Relaxed structures from a DFT study of the hcp Ru(0001) / Pmmn Cu3Al(100) junction

They can include metastable forms and reference structures, such as a clean host or a free molecule. Learned potentials proposed many of the starting structures, and made any amorphous part.

The stack (5 Al, 15 Cu and 20 Ru atoms), relaxed in r2SCAN under constraints:
40
Lattice="4.5805 0 0 0 5.2735 0 0 0 33" pbc="T T F"
Ru 1.526 0 6.5
Ru 3.816 1.318 6.5
Ru 1.526 2.637 6.5
Ru 3.816 3.955 6.5
Ru 0.001 0 8.658
Ru 2.291 1.318 8.658
Ru 0.001 2.637 8.658
Ru 2.291 3.955 8.658
Ru 1.53 0.001 10.817
Ru 3.822 1.321 10.82
Ru 1.531 2.638 10.821
Ru 3.822 3.954 10.82
Ru 0.007 0 12.976
Ru 2.291 1.317 12.98
Ru 0.001 2.637 13.002
Ru 2.291 3.957 12.981
Ru 1.524 0.001 15.091
Ru 3.81 1.306 15.098
Ru 1.544 2.637 15.101
Ru 3.81 3.969 15.097
Al 4.579 2.635 17.247
Cu 2.292 1.301 17.288
Cu 2.291 3.969 17.287
Cu 4.573 5.272 17.289
Cu 3.803 1.323 19.339
Cu 1.524 2.634 19.34
Cu 3.803 3.944 19.338
Al 1.519 5.27 19.35
Cu 4.575 0.003 21.4
Cu 2.302 1.316 21.402
Al 0.008 2.641 21.396
Cu 2.304 3.964 21.402
Cu 3.806 1.319 23.456
Cu 1.532 2.632 23.456
Cu 3.806 3.946 23.456
Al 1.52 5.269 23.456
Cu 2.299 1.309 25.517
Al 0.005 2.632 25.517
Cu 2.299 3.955 25.517
Cu 4.573 5.269 25.517

The stack (5 Al, 15 Cu and 20 Ru atoms), relaxed in r2SCAN under constraints:
40
Lattice="4.5805 0 0 0 5.2735 0 0 0 33" pbc="T T F"
Ru 1.526 0 6.5
Ru 3.816 1.318 6.5
Ru 1.526 2.637 6.5
Ru 3.816 3.955 6.5
Ru 0.001 0 8.658
Ru 2.291 1.318 8.658
Ru 0.001 2.637 8.658
Ru 2.291 3.955 8.658
Ru 1.531 0.001 10.821
Ru 3.822 1.317 10.818
Ru 1.53 2.638 10.817
Ru 3.822 3.958 10.818
Ru 0.002 0 13.002
Ru 2.291 1.32 12.979
Ru 0.006 2.637 12.978
Ru 2.291 3.954 12.979
Ru 1.543 0.001 15.099
Ru 3.81 1.333 15.1
Ru 1.526 2.638 15.092
Ru 3.81 3.942 15.1
Al 0.001 5.272 17.247
Cu 2.289 1.335 17.288
Cu 4.573 2.635 17.288
Cu 2.289 3.936 17.287
Cu 0.777 1.314 19.334
Cu 0.776 3.959 19.334
Cu 3.052 5.273 19.343
Al 3.058 2.636 19.357
Cu 2.274 1.317 21.405
Cu 0.005 2.631 21.402
Cu 2.273 3.945 21.405
Al 4.572 5.267 21.396
Cu 3.043 0.001 23.458
Cu 0.769 1.315 23.458
Al 3.056 2.638 23.458
Cu 0.769 3.961 23.458
Al 4.571 0.001 25.519
Cu 2.276 1.324 25.519
Cu 0.003 2.638 25.519
Cu 2.276 3.952 25.519

The stack (5 Al, 15 Cu and 20 Ru atoms), relaxed in r2SCAN under constraints:
40
Lattice="4.5805 0 0 0 5.2735 0 0 0 33" pbc="T T F"
Ru 1.526 0 6.5
Ru 3.816 1.318 6.5
Ru 1.526 2.637 6.5
Ru 3.816 3.955 6.5
Ru 0.001 0 8.658
Ru 2.291 1.318 8.658
Ru 0.001 2.637 8.658
Ru 2.291 3.955 8.658
Ru 1.529 0.001 10.816
Ru 3.822 1.321 10.82
Ru 1.53 2.638 10.822
Ru 3.822 3.955 10.82
Ru 0.006 0 12.976
Ru 2.29 1.317 12.981
Ru 0 2.637 13.004
Ru 2.29 3.958 12.98
Ru 1.526 0.001 15.092
Ru 3.807 1.304 15.1
Ru 1.546 2.638 15.099
Ru 3.806 3.971 15.099
Al 4.576 2.635 17.235
Cu 2.292 1.305 17.297
Cu 2.292 3.964 17.297
Cu 4.576 5.272 17.287
Cu 3.809 1.327 19.342
Cu 1.509 2.635 19.343
Cu 3.81 3.943 19.342
Al 1.518 5.272 19.355
Cu 0.731 1.313 21.403
Al 3.029 2.631 21.411
Cu 0.731 3.951 21.404
Cu 3.038 5.268 21.409
Al 1.517 0.002 23.463
Cu 3.811 1.325 23.463
Cu 1.504 2.639 23.463
Cu 3.811 3.952 23.463
Cu 3.044 0.002 25.524
Cu 0.737 1.315 25.524
Al 3.031 2.639 25.524
Cu 0.737 3.962 25.524

The stack (5 Al, 15 Cu and 20 Ru atoms), relaxed in r2SCAN under constraints:
40
Lattice="4.5805 0 0 0 5.2735 0 0 0 33" pbc="T T F"
Ru 1.526 0 6.5
Ru 3.816 1.318 6.5
Ru 1.526 2.637 6.5
Ru 3.816 3.955 6.5
Ru 0.001 0 8.658
Ru 2.291 1.318 8.658
Ru 0.001 2.637 8.658
Ru 2.291 3.955 8.658
Ru 1.53 0.001 10.82
Ru 3.823 1.317 10.819
Ru 1.529 2.638 10.816
Ru 3.823 3.958 10.818
Ru 0.001 0 13.003
Ru 2.291 1.32 12.978
Ru 0.006 2.636 12.978
Ru 2.291 3.953 12.978
Ru 1.547 0 15.097
Ru 3.808 1.333 15.099
Ru 1.529 2.637 15.096
Ru 3.809 3.94 15.1
Al 0.01 5.27 17.234
Cu 2.292 1.33 17.296
Cu 4.573 2.634 17.286
Cu 2.292 3.938 17.296
Cu 0.774 1.307 19.335
Cu 0.773 3.958 19.336
Cu 3.072 5.269 19.344
Al 3.064 2.632 19.361
Cu 3.852 1.317 21.403
Cu 1.541 2.635 21.412
Cu 3.852 3.953 21.403
Al 1.551 5.272 21.408
Cu 0.77 1.305 23.463
Al 3.064 2.628 23.463
Cu 0.77 3.951 23.463
Cu 3.077 5.265 23.463
Cu 3.844 1.314 25.524
Cu 1.537 2.628 25.524
Cu 3.844 3.942 25.524
Al 1.55 5.265 25.524

The stack (5 Al, 15 Cu and 20 Ru atoms), relaxed in r2SCAN under constraints:
40
Lattice="4.5805 0 0 0 5.2735 0 0 0 33" pbc="T T F"
Ru 1.526 0 6.5
Ru 3.816 1.318 6.5
Ru 1.526 2.637 6.5
Ru 3.816 3.955 6.5
Ru 0.001 0 8.658
Ru 2.291 1.318 8.658
Ru 0.001 2.637 8.658
Ru 2.291 3.955 8.658
Ru 1.53 0.001 10.822
Ru 3.821 1.319 10.821
Ru 1.53 2.637 10.822
Ru 3.822 3.956 10.822
Ru 0.001 0 12.983
Ru 2.291 1.318 12.976
Ru 0.001 2.636 12.983
Ru 2.293 3.955 12.972
Ru 3.801 1.318 15.102
Ru 1.535 2.651 15.101
Ru 3.817 3.955 15.095
Ru 1.535 5.26 15.101
Al 0.764 1.32 17.26
Cu 3.054 2.654 17.296
Cu 0.772 3.956 17.295
Cu 3.055 5.258 17.296
Cu 4.567 0.002 19.342
Cu 4.568 2.634 19.341
Cu 2.294 1.318 19.35
Al 2.286 3.955 19.364
Cu 3.071 0.001 21.413
Al 0.773 1.325 21.402
Cu 3.072 2.647 21.412
Cu 0.76 3.961 21.41
Cu 4.574 0.003 23.465
Cu 2.301 1.317 23.465
Cu 4.574 2.631 23.465
Al 2.288 3.954 23.465
Al 0.773 1.317 25.526
Cu 3.067 2.64 25.526
Cu 0.761 3.954 25.526
Cu 3.067 5.268 25.526

The stack (5 Al, 15 Cu and 20 Ru atoms), relaxed in r2SCAN under constraints:
40
Lattice="4.5805 0 0 0 5.2735 0 0 0 33" pbc="T T F"
Ru 1.526 0 6.5
Ru 3.816 1.318 6.5
Ru 1.526 2.637 6.5
Ru 3.816 3.955 6.5
Ru 0.001 0 8.658
Ru 2.291 1.318 8.658
Ru 0.001 2.637 8.658
Ru 2.291 3.955 8.658
Ru 1.529 0.001 10.823
Ru 3.821 1.319 10.82
Ru 1.529 2.638 10.823
Ru 3.823 3.956 10.822
Ru 0 0.001 12.984
Ru 2.291 1.319 12.975
Ru 0 2.636 12.984
Ru 2.293 3.955 12.972
Ru 3.798 1.319 15.103
Ru 1.535 2.652 15.099
Ru 3.815 3.955 15.102
Ru 1.536 5.26 15.099
Al 0.755 1.321 17.249
Cu 3.05 2.652 17.306
Cu 0.774 3.957 17.293
Cu 3.051 5.263 17.306
Cu 4.57 0.008 19.344
Cu 4.572 2.634 19.345
Cu 2.272 1.321 19.353
Al 2.28 3.958 19.369
Cu 1.49 0 21.413
Al 3.792 1.318 21.415
Cu 1.491 2.639 21.414
Cu 3.802 3.956 21.421
Cu 4.572 0.013 23.472
Cu 2.265 1.326 23.472
Cu 4.572 2.64 23.472
Al 2.278 3.963 23.472
Cu 1.499 0.003 25.533
Al 3.793 1.326 25.533
Cu 1.499 2.65 25.533
Cu 3.805 3.963 25.533

One of the parted halves (20 Ru atoms), relaxed in r2SCAN with the first 8 atoms held:
20
Lattice="4.5805 0 0 0 5.2735 0 0 0 33" pbc="T T F"
Ru 1.526 0 6.5
Ru 3.816 1.318 6.5
Ru 1.526 2.637 6.5
Ru 3.816 3.955 6.5
Ru 0.001 0 8.658
Ru 2.291 1.318 8.658
Ru 0.001 2.637 8.658
Ru 2.291 3.955 8.658
Ru 1.531 0.001 10.817
Ru 3.822 1.32 10.817
Ru 1.531 2.638 10.817
Ru 3.822 3.956 10.816
Ru 0.001 0 12.99
Ru 2.291 1.318 12.99
Ru 0.001 2.636 12.991
Ru 2.291 3.955 12.99
Ru 3.818 1.318 15.078
Ru 1.527 2.636 15.078
Ru 3.817 3.955 15.078
Ru 1.527 5.273 15.078

One of the parted halves (5 Al and 15 Cu atoms), relaxed in r2SCAN with the first 8 atoms held:
20
Lattice="4.5805 0 0 0 5.2735 0 0 0 33" pbc="T T F"
Cu 4.574 0.003 23.465
Cu 2.301 1.317 23.465
Cu 4.574 2.631 23.465
Al 2.288 3.954 23.465
Al 0.773 1.317 25.526
Cu 3.067 2.64 25.526
Cu 0.761 3.954 25.526
Cu 3.067 5.268 25.526
Al 0.779 1.304 17.233
Cu 3.057 2.615 17.311
Cu 0.767 3.942 17.315
Cu 3.06 5.264 17.31
Al 2.297 3.954 19.347
Cu 4.579 0.014 19.354
Cu 2.291 1.318 19.376
Cu 0 2.623 19.352
Al 0.774 1.322 21.416
Cu 3.074 2.647 21.41
Cu 0.766 3.958 21.405
Cu 3.072 5.267 21.41
